Relaxed crystal structures

La3Co4Si4 (I-43m), relaxed in PBEsol:
{"group": "I-43m", "cell": {"a": 7.204}, "sites": [["La", "6b", 0, 0.5, 0.5], ["Co", "8c", 0.128, 0.128, 0.128], ["Si", "8c", 0.3106, 0.3106, 0.3106]]}

Y2Co2Si2C (C2/m), relaxed in r2SCAN:
{"group": "C2/m", "cell": {"a": 10.583, "b": 3.884, "c": 6.789, "beta": 129.98}, "sites": [["Y", "4i", 0.438, 0, 0.703], ["Co", "4i", 0.1983, 0, 0.089], ["Si", "4i", 0.158, 0, 0.7091], ["C", "2a", 0, 0, 0]]}

TmCo6Si4 (P-6m2), relaxed in r2SCAN:
{"group": "P-6m2", "cell": {"a": 6.517, "c": 3.571}, "sites": [["Tm", "1a", 0, 0, 0], ["Co", "3j", 0.5336, 0.4664, 0], ["Co", "3k", 0.2049, 0.7951, 0.5], ["Si", "1c", "1/3", "2/3", 0], ["Si", "3k", 0.8011, 0.1989, 0.5]]}
